Relaxed structures from a DFT study of SiHCl adsorbed on Rh(211)

They can include metastable forms and reference structures, such as a clean host or a free molecule. Learned potentials proposed many of the starting structures, and made any amorphous part.

A slab (ClHRh72Si), relaxed in rev-vdW-DF2 with the first 36 atoms held:
75
Lattice="10.4379 0 0 -2.0876 10.227 0 0 0 25" pbc="T T F"
Rh 9.394 0.852 6
Rh 7.307 2.557 6
Rh 5.219 4.261 6
Rh 3.131 5.966 6
Rh 1.044 7.67 6
Rh -1.044 9.375 6
Rh 3.479 0 6.778
Rh 1.392 1.704 6.778
Rh -0.696 3.409 6.778
Rh 7.654 5.114 6.778
Rh 5.567 6.818 6.778
Rh 3.479 8.523 6.778
Rh 5.915 0.852 7.556
Rh 3.827 2.557 7.556
Rh 1.74 4.261 7.556
Rh -0.348 5.966 7.556
Rh 8.002 7.67 7.556
Rh 5.915 9.375 7.556
Rh 0 0 8.334
Rh 8.35 1.704 8.334
Rh 6.263 3.409 8.334
Rh 4.175 5.114 8.334
Rh 2.088 6.818 8.334
Rh 0 8.523 8.334
Rh 2.436 0.852 9.112
Rh 0.348 2.557 9.112
Rh 8.698 4.261 9.112
Rh 6.611 5.966 9.112
Rh 4.523 7.67 9.112
Rh 2.436 9.375 9.112
Rh 6.959 0 9.89
Rh 4.871 1.704 9.89
Rh 2.783 3.409 9.89
Rh 0.696 5.114 9.89
Rh -1.392 6.818 9.89
Rh 6.959 8.523 9.89
Rh 9.382 0.841 10.659
Rh 7.3 2.547 10.659
Rh 5.21 4.247 10.659
Rh 3.12 5.948 10.659
Rh 1.033 7.658 10.661
Rh -1.053 9.362 10.658
Rh 1.368 1.686 11.397
Rh 9.729 3.386 11.397
Rh 7.639 5.093 11.406
Rh 5.553 6.788 11.403
Rh 3.462 8.497 11.396
Rh 1.381 10.213 11.387
Rh 5.915 0.852 12.177
Rh 3.82 2.56 12.179
Rh 1.72 4.271 12.202
Rh -0.351 5.959 12.201
Rh 7.996 7.663 12.165
Rh 5.914 9.37 12.178
Rh 8.347 1.699 13.042
Rh 6.256 3.406 13.044
Rh 4.172 5.116 13.037
Rh 2.084 6.819 13.035
Rh 0.012 8.529 13.027
Rh -2.086 10.22 13.039
Rh 2.435 0.832 13.689
Rh 0.348 2.53 13.691
Rh 6.595 5.962 13.71
Rh 4.514 7.666 13.696
Rh 2.432 9.366 13.695
Rh 8.67 4.208 13.752
Rh 4.835 1.657 14.414
Rh 2.768 3.348 14.412
Rh 6.914 8.495 14.415
Rh 4.834 10.184 14.417
Rh 0.71 5.065 14.481
Rh 9.001 6.859 14.458
Si 8.716 5.071 15.871
Cl 0.235 4.758 16.878
H 7.826 4.781 17.039

A slab (ClHRh72Si), relaxed in rev-vdW-DF2 with the first 36 atoms held:
75
Lattice="10.4379 0 0 -2.0876 10.227 0 0 0 25" pbc="T T F"
Rh 9.394 0.852 6
Rh 7.307 2.557 6
Rh 5.219 4.261 6
Rh 3.131 5.966 6
Rh 1.044 7.67 6
Rh -1.044 9.375 6
Rh 3.479 0 6.778
Rh 1.392 1.704 6.778
Rh -0.696 3.409 6.778
Rh 7.654 5.114 6.778
Rh 5.567 6.818 6.778
Rh 3.479 8.523 6.778
Rh 5.915 0.852 7.556
Rh 3.827 2.557 7.556
Rh 1.74 4.261 7.556
Rh -0.348 5.966 7.556
Rh 8.002 7.67 7.556
Rh 5.915 9.375 7.556
Rh 0 0 8.334
Rh 8.35 1.704 8.334
Rh 6.263 3.409 8.334
Rh 4.175 5.114 8.334
Rh 2.088 6.818 8.334
Rh 0 8.523 8.334
Rh 2.436 0.852 9.112
Rh 0.348 2.557 9.112
Rh 8.698 4.261 9.112
Rh 6.611 5.966 9.112
Rh 4.523 7.67 9.112
Rh 2.436 9.375 9.112
Rh 6.959 0 9.89
Rh 4.871 1.704 9.89
Rh 2.783 3.409 9.89
Rh 0.696 5.114 9.89
Rh -1.392 6.818 9.89
Rh 6.959 8.523 9.89
Rh 9.386 0.84 10.661
Rh 7.294 2.543 10.655
Rh 5.212 4.256 10.651
Rh 3.127 5.958 10.651
Rh 1.033 7.655 10.655
Rh -1.054 9.364 10.661
Rh 1.369 1.677 11.416
Rh 9.717 3.385 11.387
Rh 7.636 5.09 11.399
Rh 5.549 6.796 11.396
Rh 3.46 8.5 11.399
Rh 1.373 10.198 11.388
Rh 5.913 0.846 12.173
Rh 3.815 2.555 12.177
Rh 1.741 4.249 12.177
Rh -0.354 5.963 12.173
Rh 7.996 7.674 12.186
Rh 5.92 9.369 12.186
Rh 8.332 1.714 13.029
Rh 6.255 3.408 13.038
Rh 4.17 5.107 13.048
Rh 2.088 6.81 13.038
Rh 0.013 8.506 13.029
Rh 8.333 10.207 13.09
Rh 8.686 4.251 13.696
Rh 6.597 5.954 13.695
Rh 4.514 7.655 13.695
Rh 2.428 9.361 13.696
Rh 2.474 0.822 13.763
Rh 0.31 2.588 13.763
Rh 4.862 1.668 14.415
Rh 2.767 3.389 14.424
Rh 0.662 5.097 14.415
Rh 9.02 6.763 14.41
Rh 4.822 10.19 14.41
Rh 6.921 8.477 14.463
Si 0.746 0.913 15.316
Cl 7.793 9.538 16.376
H 1.117 1.371 16.7

A slab (ClHRh72Si), relaxed in rev-vdW-DF2 with the first 36 atoms held:
75
Lattice="10.4379 0 0 -2.0876 10.227 0 0 0 25" pbc="T T F"
Rh 9.394 0.852 6
Rh 7.307 2.557 6
Rh 5.219 4.261 6
Rh 3.131 5.966 6
Rh 1.044 7.67 6
Rh -1.044 9.375 6
Rh 3.479 0 6.778
Rh 1.392 1.704 6.778
Rh -0.696 3.409 6.778
Rh 7.654 5.114 6.778
Rh 5.567 6.818 6.778
Rh 3.479 8.523 6.778
Rh 5.915 0.852 7.556
Rh 3.827 2.557 7.556
Rh 1.74 4.261 7.556
Rh -0.348 5.966 7.556
Rh 8.002 7.67 7.556
Rh 5.915 9.375 7.556
Rh 0 0 8.334
Rh 8.35 1.704 8.334
Rh 6.263 3.409 8.334
Rh 4.175 5.114 8.334
Rh 2.088 6.818 8.334
Rh 0 8.523 8.334
Rh 2.436 0.852 9.112
Rh 0.348 2.557 9.112
Rh 8.698 4.261 9.112
Rh 6.611 5.966 9.112
Rh 4.523 7.67 9.112
Rh 2.436 9.375 9.112
Rh 6.959 0 9.89
Rh 4.871 1.704 9.89
Rh 2.783 3.409 9.89
Rh 0.696 5.114 9.89
Rh -1.392 6.818 9.89
Rh 6.959 8.523 9.89
Rh 9.388 0.843 10.656
Rh 7.295 2.542 10.658
Rh 5.209 4.25 10.66
Rh 3.125 5.955 10.659
Rh 1.034 7.656 10.656
Rh -1.054 9.364 10.658
Rh 1.377 1.679 11.422
Rh 9.717 3.39 11.387
Rh 7.638 5.084 11.398
Rh 5.557 6.805 11.386
Rh 3.459 8.5 11.395
Rh 1.361 10.208 11.416
Rh 5.909 0.85 12.176
Rh 3.819 2.546 12.181
Rh 1.736 4.25 12.181
Rh -0.343 5.953 12.181
Rh 8.003 7.664 12.176
Rh 5.915 9.373 12.176
Rh 8.348 1.702 13.037
Rh 6.257 3.408 13.041
Rh 4.19 5.128 13.026
Rh 2.091 6.806 13.044
Rh 0 8.504 13.021
Rh 8.337 10.214 13.023
Rh 0.301 2.54 13.745
Rh 8.685 4.251 13.695
Rh 6.604 5.957 13.693
Rh 4.519 7.662 13.694
Rh 2.444 9.358 13.692
Rh 2.438 0.808 13.776
Rh 4.878 1.665 14.419
Rh 2.797 3.412 14.447
Rh 0.648 5.093 14.439
Rh 9.015 6.777 14.412
Rh 6.926 8.475 14.416
Rh 4.848 10.182 14.415
Si 1.228 2.452 15.836
Cl 1.878 0.387 16.233
H 0.698 2.798 17.195

A slab (ClHRh72Si), relaxed in rev-vdW-DF2 with the first 36 atoms held:
75
Lattice="10.4379 0 0 -2.0876 10.227 0 0 0 25" pbc="T T F"
Rh 9.394 0.852 6
Rh 7.307 2.557 6
Rh 5.219 4.261 6
Rh 3.131 5.966 6
Rh 1.044 7.67 6
Rh -1.044 9.375 6
Rh 3.479 0 6.778
Rh 1.392 1.704 6.778
Rh -0.696 3.409 6.778
Rh 7.654 5.114 6.778
Rh 5.567 6.818 6.778
Rh 3.479 8.523 6.778
Rh 5.915 0.852 7.556
Rh 3.827 2.557 7.556
Rh 1.74 4.261 7.556
Rh -0.348 5.966 7.556
Rh 8.002 7.67 7.556
Rh 5.915 9.375 7.556
Rh 0 0 8.334
Rh 8.35 1.704 8.334
Rh 6.263 3.409 8.334
Rh 4.175 5.114 8.334
Rh 2.088 6.818 8.334
Rh 0 8.523 8.334
Rh 2.436 0.852 9.112
Rh 0.348 2.557 9.112
Rh 8.698 4.261 9.112
Rh 6.611 5.966 9.112
Rh 4.523 7.67 9.112
Rh 2.436 9.375 9.112
Rh 6.959 0 9.89
Rh 4.871 1.704 9.89
Rh 2.783 3.409 9.89
Rh 0.696 5.114 9.89
Rh -1.392 6.818 9.89
Rh 6.959 8.523 9.89
Rh 5.215 4.257 10.646
Rh 3.123 5.962 10.649
Rh 9.381 0.845 10.651
Rh 7.298 2.538 10.657
Rh 1.032 7.656 10.656
Rh -1.047 9.362 10.651
Rh 1.377 1.686 11.412
Rh 9.73 3.378 11.405
Rh 7.641 5.086 11.401
Rh 5.546 6.796 11.397
Rh 3.455 8.507 11.4
Rh 1.367 10.205 11.403
Rh 5.895 0.865 12.198
Rh 3.821 2.561 12.186
Rh 1.761 4.245 12.198
Rh -0.339 5.957 12.177
Rh 7.998 7.662 12.179
Rh 5.902 9.374 12.181
Rh 8.331 1.719 13.042
Rh 6.263 3.415 13.024
Rh 4.173 5.117 13.031
Rh 2.093 6.82 13.041
Rh 0.015 8.502 13.039
Rh 8.315 10.184 13
Rh 8.686 4.266 13.703
Rh 6.603 5.962 13.699
Rh 4.52 7.659 13.698
Rh 2.437 9.368 13.703
Rh 2.463 0.818 13.772
Rh 0.315 2.597 13.777
Rh 0.658 5.106 14.421
Rh 9.016 6.783 14.418
Rh 6.918 8.477 14.431
Rh 4.853 10.184 14.419
Rh 4.894 1.67 14.47
Rh 2.77 3.438 14.47
Si 0.543 0.683 15.091
Cl 4.086 2.844 16.338
H 0.302 0.373 16.539

A slab (ClHRh72Si), relaxed in rev-vdW-DF2 with the first 36 atoms held:
75
Lattice="10.4379 0 0 -2.0876 10.227 0 0 0 25" pbc="T T F"
Rh 9.394 0.852 6
Rh 7.307 2.557 6
Rh 5.219 4.261 6
Rh 3.131 5.966 6
Rh 1.044 7.67 6
Rh -1.044 9.375 6
Rh 3.479 0 6.778
Rh 1.392 1.704 6.778
Rh -0.696 3.409 6.778
Rh 7.654 5.114 6.778
Rh 5.567 6.818 6.778
Rh 3.479 8.523 6.778
Rh 5.915 0.852 7.556
Rh 3.827 2.557 7.556
Rh 1.74 4.261 7.556
Rh -0.348 5.966 7.556
Rh 8.002 7.67 7.556
Rh 5.915 9.375 7.556
Rh 0 0 8.334
Rh 8.35 1.704 8.334
Rh 6.263 3.409 8.334
Rh 4.175 5.114 8.334
Rh 2.088 6.818 8.334
Rh 0 8.523 8.334
Rh 2.436 0.852 9.112
Rh 0.348 2.557 9.112
Rh 8.698 4.261 9.112
Rh 6.611 5.966 9.112
Rh 4.523 7.67 9.112
Rh 2.436 9.375 9.112
Rh 6.959 0 9.89
Rh 4.871 1.704 9.89
Rh 2.783 3.409 9.89
Rh 0.696 5.114 9.89
Rh -1.392 6.818 9.89
Rh 6.959 8.523 9.89
Rh 9.381 0.84 10.657
Rh 7.296 2.543 10.662
Rh 5.209 4.246 10.658
Rh 3.12 5.952 10.656
Rh 1.035 7.659 10.657
Rh -1.055 9.361 10.656
Rh 1.373 1.678 11.398
Rh 9.727 3.389 11.393
Rh 7.638 5.095 11.393
Rh 5.545 6.794 11.398
Rh 3.462 8.505 11.403
Rh 1.378 10.207 11.403
Rh 5.915 0.853 12.202
Rh 3.821 2.552 12.165
Rh 1.739 4.257 12.18
Rh -0.348 5.966 12.178
Rh 7.999 7.668 12.179
Rh 5.912 9.367 12.165
Rh 8.348 1.707 13.031
Rh 6.266 3.407 13.031
Rh 4.173 5.103 13.037
Rh 2.088 6.816 13.037
Rh -0.002 8.523 13.037
Rh 8.341 10.223 13.037
Rh 2.408 0.848 13.692
Rh 0.337 2.549 13.695
Rh 8.694 4.256 13.698
Rh 6.606 5.953 13.695
Rh 4.525 7.643 13.692
Rh 2.412 9.345 13.723
Rh 2.747 3.37 14.417
Rh 0.661 5.07 14.414
Rh 9.011 6.776 14.414
Rh 6.928 8.478 14.416
Rh 4.8 1.696 14.472
Rh 4.876 10.156 14.471
Si 5.265 0.056 16.065
H 2.283 9.197 16.595
Cl 5.993 0.916 17.83

A slab (ClHRh72Si), relaxed in rev-vdW-DF2 with the first 36 atoms held:
75
Lattice="10.4379 0 0 -2.0876 10.227 0 0 0 25" pbc="T T F"
Rh 9.394 0.852 6
Rh 7.307 2.557 6
Rh 5.219 4.261 6
Rh 3.131 5.966 6
Rh 1.044 7.67 6
Rh -1.044 9.375 6
Rh 3.479 0 6.778
Rh 1.392 1.704 6.778
Rh -0.696 3.409 6.778
Rh 7.654 5.114 6.778
Rh 5.567 6.818 6.778
Rh 3.479 8.523 6.778
Rh 5.915 0.852 7.556
Rh 3.827 2.557 7.556
Rh 1.74 4.261 7.556
Rh -0.348 5.966 7.556
Rh 8.002 7.67 7.556
Rh 5.915 9.375 7.556
Rh 0 0 8.334
Rh 8.35 1.704 8.334
Rh 6.263 3.409 8.334
Rh 4.175 5.114 8.334
Rh 2.088 6.818 8.334
Rh 0 8.523 8.334
Rh 2.436 0.852 9.112
Rh 0.348 2.557 9.112
Rh 8.698 4.261 9.112
Rh 6.611 5.966 9.112
Rh 4.523 7.67 9.112
Rh 2.436 9.375 9.112
Rh 6.959 0 9.89
Rh 4.871 1.704 9.89
Rh 2.783 3.409 9.89
Rh 0.696 5.114 9.89
Rh -1.392 6.818 9.89
Rh 6.959 8.523 9.89
Rh 9.386 0.843 10.658
Rh 7.296 2.541 10.657
Rh 5.205 4.248 10.658
Rh 3.121 5.954 10.66
Rh 1.033 7.655 10.657
Rh -1.056 9.361 10.658
Rh 1.377 1.688 11.406
Rh 9.728 3.393 11.408
Rh 7.639 5.084 11.403
Rh 5.555 6.799 11.393
Rh 3.466 8.506 11.392
Rh 1.364 10.206 11.403
Rh 5.911 0.851 12.178
Rh 3.813 2.555 12.176
Rh 1.736 4.263 12.212
Rh -0.348 5.957 12.189
Rh 8.007 7.664 12.179
Rh 5.915 9.373 12.179
Rh 8.341 1.704 13.044
Rh 6.253 3.406 13.036
Rh 4.17 5.12 13.028
Rh 2.102 6.823 13.023
Rh 0.002 8.515 13.033
Rh 8.35 10.214 13.042
Rh 2.438 0.825 13.697
Rh 0.296 2.49 13.734
Rh 8.664 4.256 13.7
Rh 6.593 5.957 13.693
Rh 4.519 7.665 13.697
Rh 2.435 9.364 13.693
Rh 4.848 1.654 14.419
Rh 8.984 6.795 14.447
Rh 6.921 8.478 14.416
Rh 4.837 10.183 14.417
Rh 2.843 3.361 14.482
Rh 0.644 5.165 14.504
H -0.173 6.231 15.585
Si 0.945 3.296 15.791
Cl 0.476 2.705 17.703

A slab (ClHRh72Si), relaxed in rev-vdW-DF2 with the first 36 atoms held:
75
Lattice="10.4379 0 0 -2.0876 10.227 0 0 0 25" pbc="T T F"
Rh 9.394 0.852 6
Rh 7.307 2.557 6
Rh 5.219 4.261 6
Rh 3.131 5.966 6
Rh 1.044 7.67 6
Rh -1.044 9.375 6
Rh 3.479 0 6.778
Rh 1.392 1.704 6.778
Rh -0.696 3.409 6.778
Rh 7.654 5.114 6.778
Rh 5.567 6.818 6.778
Rh 3.479 8.523 6.778
Rh 5.915 0.852 7.556
Rh 3.827 2.557 7.556
Rh 1.74 4.261 7.556
Rh -0.348 5.966 7.556
Rh 8.002 7.67 7.556
Rh 5.915 9.375 7.556
Rh 0 0 8.334
Rh 8.35 1.704 8.334
Rh 6.263 3.409 8.334
Rh 4.175 5.114 8.334
Rh 2.088 6.818 8.334
Rh 0 8.523 8.334
Rh 2.436 0.852 9.112
Rh 0.348 2.557 9.112
Rh 8.698 4.261 9.112
Rh 6.611 5.966 9.112
Rh 4.523 7.67 9.112
Rh 2.436 9.375 9.112
Rh 6.959 0 9.89
Rh 4.871 1.704 9.89
Rh 2.783 3.409 9.89
Rh 0.696 5.114 9.89
Rh -1.392 6.818 9.89
Rh 6.959 8.523 9.89
Rh 7.299 2.547 10.64
Rh 9.385 0.835 10.651
Rh 5.205 4.248 10.651
Rh 3.114 5.955 10.657
Rh 1.03 7.654 10.667
Rh -1.051 9.356 10.657
Rh 1.374 1.68 11.389
Rh 9.723 3.382 11.4
Rh 7.632 5.089 11.4
Rh 5.546 6.795 11.389
Rh 3.455 8.498 11.404
Rh 1.373 10.198 11.405
Rh 5.933 0.876 12.153
Rh 3.818 2.553 12.172
Rh 1.733 4.262 12.179
Rh -0.356 5.956 12.189
Rh 8.004 7.664 12.179
Rh 5.914 9.365 12.172
Rh 8.351 1.698 13.023
Rh 6.257 3.408 13.022
Rh 4.158 5.107 13.03
Rh 8.347 10.208 13.03
Rh 2.108 6.794 13.134
Rh -0.028 8.538 13.134
Rh 2.424 0.874 13.703
Rh 0.328 2.482 13.689
Rh 8.659 4.213 13.692
Rh 6.542 5.931 13.689
Rh 4.547 7.663 13.702
Rh 2.538 9.5 13.725
H 1.488 8.216 14.135
Rh 4.854 1.734 14.419
Rh 2.738 3.364 14.418
Rh 0.621 4.958 14.447
Rh 8.909 6.714 14.447
Rh 6.924 8.469 14.419
Rh 4.904 10.216 14.418
Si 0.598 7.124 15.198
Cl 1.283 7.962 16.962
